Relaxed structures: Fd-3m NdMg2(111) on P63mc GaN(0001)A

1 cell of NdMg2(111) on 4 of GaN(0001)A, with [01-1] along [11-20]; the film is strained by +4.0% and +4.0% in the plane and −4.4% along its normal. The learned potential PET-MAD placed the film on the substrate, for up to three pairs of terminations. DFT then relaxed up to 6 Å on each side of the interface, with the rest of the substrate held and the rest of the film rigid, and the same atoms of each slab alone.

The interface (36 Ga, 12 Mg, 36 N and 6 Nd atoms), relaxed in r2SCAN+rVV10:
90
Lattice="6.3647 0 0 -3.1824 5.512 0 0 0 51.2" pbc="T T F"
Ga 3.207 3.675 6.9
N 3.183 3.672 8.832
N 1.587 0.918 8.979
N 4.774 0.918 8.978
N -0.002 3.671 8.98
Ga -0.001 1.836 9.372
Ga 3.182 1.805 9.424
Ga -1.565 4.608 9.425
Ga 1.565 4.607 9.422
N 0.001 1.837 11.437
N 3.183 1.847 11.432
N -1.599 4.588 11.433
N 1.6 4.588 11.432
Ga 1.589 0.92 12.005
Ga 4.778 0.92 12.004
Ga 0.001 3.671 12.005
Ga 3.183 3.675 12.029
N 1.591 0.919 13.988
N 4.774 0.919 13.988
N 0 3.675 13.988
N 3.182 3.675 13.988
Ga 0 1.837 14.627
Ga 3.182 1.837 14.627
Ga -1.591 4.593 14.627
Ga 1.591 4.593 14.627
N 0 1.837 16.58
N 3.182 1.837 16.58
N -1.591 4.593 16.58
N 1.591 4.593 16.58
Ga 1.591 0.919 17.219
Ga 4.774 0.919 17.219
Ga 0 3.675 17.219
Ga 3.182 3.675 17.219
N 1.591 0.919 19.171
N 4.774 0.919 19.171
N 0 3.675 19.171
N 3.182 3.675 19.171
Ga 0 1.837 19.81
Ga 3.182 1.837 19.81
Ga -1.591 4.593 19.81
Ga 1.591 4.593 19.81
N 0 1.837 21.762
N 3.182 1.837 21.762
N -1.591 4.593 21.762
N 1.591 4.593 21.762
Ga 1.591 0.919 22.401
Ga 4.774 0.919 22.401
Ga 0 3.675 22.401
Ga 3.182 3.675 22.401
N 1.591 0.919 24.354
N 4.774 0.919 24.354
N 0 3.675 24.354
N 3.182 3.675 24.354
Ga 0 1.837 24.993
Ga 3.182 1.837 24.993
Ga -1.591 4.593 24.993
Ga 1.591 4.593 24.993
N 1.591 4.592 26.936
N 0.002 1.834 26.951
N 3.179 1.834 26.951
N -1.592 4.595 26.951
Ga 1.591 0.917 27.566
Ga 4.773 0.908 27.577
Ga 0.007 3.678 27.577
Ga 3.175 3.677 27.579
N 4.773 0.94 29.503
N -0.021 3.661 29.503
N 3.202 3.66 29.505
N 1.589 0.917 29.577
Ga 3.207 1.85 30.18
Ga -0.028 1.851 30.176
Ga -1.592 4.561 30.181
Nd 1.589 4.592 30.908
Mg 4.769 2.756 32.366
Nd 1.588 0.917 32.8
Mg 4.779 0.903 34.728
Mg 0.013 3.672 34.728
Mg 3.167 3.681 34.729
Nd 1.596 0.913 36.475
Mg 1.575 4.599 37.145
Nd 4.761 2.758 37.892
Mg 3.171 0.002 39.54
Mg 1.584 2.761 39.537
Mg 3.171 5.511 39.533
Nd 4.758 2.754 41.403
Mg 1.583 0.917 41.953
Nd 1.578 4.584 42.633
Mg -0.009 1.827 44.338
Mg 3.168 1.824 44.344
Mg -1.605 4.589 44.341

The strained slab of Fd-3m NdMg2(111) alone (12 Mg and 6 Nd atoms), relaxed in r2SCAN+rVV10:
18
Lattice="6.3647 0 0 -3.1824 5.512 0 0 0 25.6" pbc="T T F"
Nd 1.572 4.602 6.635
Mg -1.583 2.749 6.853
Nd 1.615 0.903 7.634
Mg 4.782 0.947 9.428
Mg -0.021 3.651 9.428
Mg 3.213 3.656 9.421
Nd 1.59 0.918 11.182
Mg 1.595 4.591 11.838
Nd -1.584 2.75 12.584
Mg 1.604 2.753 14.229
Mg -3.175 5.503 14.225
Mg 0.008 5.506 14.232
Nd 4.777 2.746 16.095
Mg 1.603 0.909 16.646
Nd 1.598 4.576 17.325
Mg 0.01 1.819 19.031
Mg 3.187 1.816 19.037
Mg -1.586 4.581 19.033

The interface (36 Ga, 12 Mg, 36 N and 6 Nd atoms), relaxed in r2SCAN+rVV10:
90
Lattice="6.3647 0 0 -3.1824 5.512 0 0 0 50.4" pbc="T T F"
N 1.593 0.886 7.086
N -0.026 3.689 7.088
N 3.21 3.69 7.087
Ga -1.589 4.594 7.631
Ga 0.217 1.96 7.694
Ga 2.969 1.961 7.692
Ga 1.592 4.343 7.693
N -0.011 1.831 9.627
N 3.195 1.831 9.626
N 1.592 4.606 9.626
N -1.59 4.594 9.65
Ga 1.593 0.893 10.261
Ga 4.774 0.918 10.259
Ga -0.022 3.688 10.261
Ga 3.207 3.688 10.261
N 1.591 0.919 12.21
N 4.774 0.919 12.21
N 0 3.675 12.21
N 3.182 3.675 12.21
Ga 0 1.837 12.849
Ga 3.182 1.837 12.849
Ga -1.591 4.593 12.849
Ga 1.591 4.593 12.849
N 0 1.837 14.801
N 3.182 1.837 14.801
N -1.591 4.593 14.801
N 1.591 4.593 14.801
Ga 1.591 0.919 15.44
Ga 4.774 0.919 15.44
Ga 0 3.675 15.44
Ga 3.182 3.675 15.44
N 1.591 0.919 17.392
N 4.774 0.919 17.392
N 0 3.675 17.392
N 3.182 3.675 17.392
Ga 0 1.837 18.031
Ga 3.182 1.837 18.031
Ga -1.591 4.593 18.031
Ga 1.591 4.593 18.031
N 0 1.837 19.984
N 3.182 1.837 19.984
N -1.591 4.593 19.984
N 1.591 4.593 19.984
Ga 1.591 0.919 20.623
Ga 4.774 0.919 20.623
Ga 0 3.675 20.623
Ga 3.182 3.675 20.623
N 1.591 0.919 22.575
N 4.774 0.919 22.575
N 0 3.675 22.575
N 3.182 3.675 22.575
Ga 0 1.837 23.214
Ga 3.182 1.837 23.214
Ga -1.591 4.593 23.214
Ga 1.591 4.593 23.214
N 3.197 1.82 25.153
N 0.003 1.853 25.17
N -1.607 4.588 25.189
N 1.584 4.599 25.161
Ga 1.599 0.937 25.778
Ga 4.788 0.916 25.827
Ga 3.144 3.644 25.786
Ga 0.01 3.686 25.813
N 1.611 0.933 27.732
N 3.109 3.596 27.736
N 4.833 0.91 27.762
N -0.003 3.708 27.798
Ga -1.691 4.586 28.128
Ga 0.04 1.843 28.421
Ga 3.251 1.754 28.536
Ga 1.626 4.61 28.585
N 0.192 2.018 30.345
Nd -0.564 4.13 30.78
Mg 2.154 2.367 31.012
Nd 5.397 0.57 31.551
Mg 3.786 3.37 33.626
Mg 2.206 0.661 33.741
Mg 0.681 3.378 33.79
Nd 5.394 0.704 35.483
Mg -0.996 4.334 36.13
Nd 2.19 2.493 36.876
Mg -0.987 2.496 38.521
Mg -2.582 5.248 38.524
Mg 0.6 5.246 38.517
Nd 2.186 2.488 40.388
Mg 5.377 0.652 40.938
Nd -0.993 4.318 41.617
Mg 0.597 1.559 43.329
Mg 3.784 1.562 43.323
Mg 2.188 4.324 43.325

The interface (36 Ga, 12 Mg, 36 N and 6 Nd atoms), relaxed in r2SCAN+rVV10:
90
Lattice="6.3647 0 0 -3.1824 5.512 0 0 0 50.4" pbc="T T F"
N 1.593 0.886 7.269
N -0.026 3.689 7.271
N 3.21 3.69 7.269
Ga -1.589 4.594 7.814
Ga 0.217 1.96 7.877
Ga 2.969 1.961 7.875
Ga 1.592 4.343 7.876
N -0.011 1.831 9.81
N 3.195 1.831 9.809
N -1.59 4.594 9.833
N 1.592 4.606 9.809
Ga 1.593 0.893 10.444
Ga 4.774 0.918 10.442
Ga -0.022 3.688 10.444
Ga 3.207 3.688 10.444
N 1.591 0.919 12.393
N 4.774 0.919 12.393
N 0 3.675 12.393
N 3.182 3.675 12.393
Ga 0 1.837 13.032
Ga 3.182 1.837 13.032
Ga -1.591 4.593 13.032
Ga 1.591 4.593 13.032
N 0 1.837 14.984
N 3.182 1.837 14.984
N -1.591 4.593 14.984
N 1.591 4.593 14.984
Ga 1.591 0.919 15.623
Ga 4.774 0.919 15.623
Ga 0 3.675 15.623
Ga 3.182 3.675 15.623
N 1.591 0.919 17.575
N 4.774 0.919 17.575
N 0 3.675 17.575
N 3.182 3.675 17.575
Ga 0 1.837 18.214
Ga 3.182 1.837 18.214
Ga -1.591 4.593 18.214
Ga 1.591 4.593 18.214
N 0 1.837 20.167
N 3.182 1.837 20.167
N -1.591 4.593 20.167
N 1.591 4.593 20.167
Ga 1.591 0.919 20.806
Ga 4.774 0.919 20.806
Ga 0 3.675 20.806
Ga 3.182 3.675 20.806
N 1.591 0.919 22.758
N 4.774 0.919 22.758
N 0 3.675 22.758
N 3.182 3.675 22.758
Ga 0 1.837 23.397
Ga 3.182 1.837 23.397
Ga -1.591 4.593 23.397
Ga 1.591 4.593 23.397
N 0 1.835 25.348
N -1.594 4.595 25.348
N 1.593 4.595 25.348
N 3.182 1.839 25.357
Ga 1.59 0.917 25.985
Ga 4.774 0.917 25.985
Ga 0 3.677 25.968
Ga 3.182 3.679 25.988
N 1.585 0.917 27.943
N 4.779 0.916 27.944
N 0 3.675 27.904
N 3.183 3.684 27.956
Ga 3.182 1.83 28.596
Ga 0 1.868 28.577
Ga -1.552 4.58 28.639
Ga 1.552 4.579 28.64
N 0 1.912 30.514
Mg 1.656 0.798 30.812
Mg 4.709 0.797 30.811
Mg 3.179 3.646 30.782
Nd -0.005 3.508 32.05
Mg 3.183 1.777 33.208
Nd 3.189 5.343 33.872
Mg 1.601 2.624 35.595
Mg 4.783 2.621 35.588
Mg 0.014 5.384 35.592
Nd 3.196 5.38 37.243
Mg 0.005 3.547 37.976
Nd 3.191 1.706 38.722
Mg 0.011 1.69 40.399
Mg -1.594 4.469 40.401
Mg 1.613 4.468 40.395
Nd 3.193 1.706 42.052
Mg 3.19 5.375 42.953
Nd 0.008 3.532 43.237

The strained slab of Fd-3m NdMg2(111) alone (12 Mg and 6 Nd atoms), relaxed in r2SCAN+rVV10:
18
Lattice="6.3647 0 0 -3.1824 5.512 0 0 0 25.6" pbc="T T F"
Mg 1.595 0.81 6.584
Mg 4.771 0.823 6.584
Mg 3.194 3.581 6.585
Nd 0.005 3.574 8.377
Mg 3.177 1.746 8.954
Nd 3.164 5.432 9.402
Mg 1.594 2.662 11.383
Mg 4.776 2.66 11.376
Mg 0.007 5.422 11.38
Nd 3.189 5.418 13.031
Mg -0.002 3.585 13.764
Nd 3.184 1.744 14.51
Mg 0.004 1.728 16.187
Mg -1.601 4.507 16.189
Mg 1.606 4.506 16.183
Nd 3.186 1.745 17.84
Mg 3.184 5.413 18.741
Nd 0.001 3.57 19.025
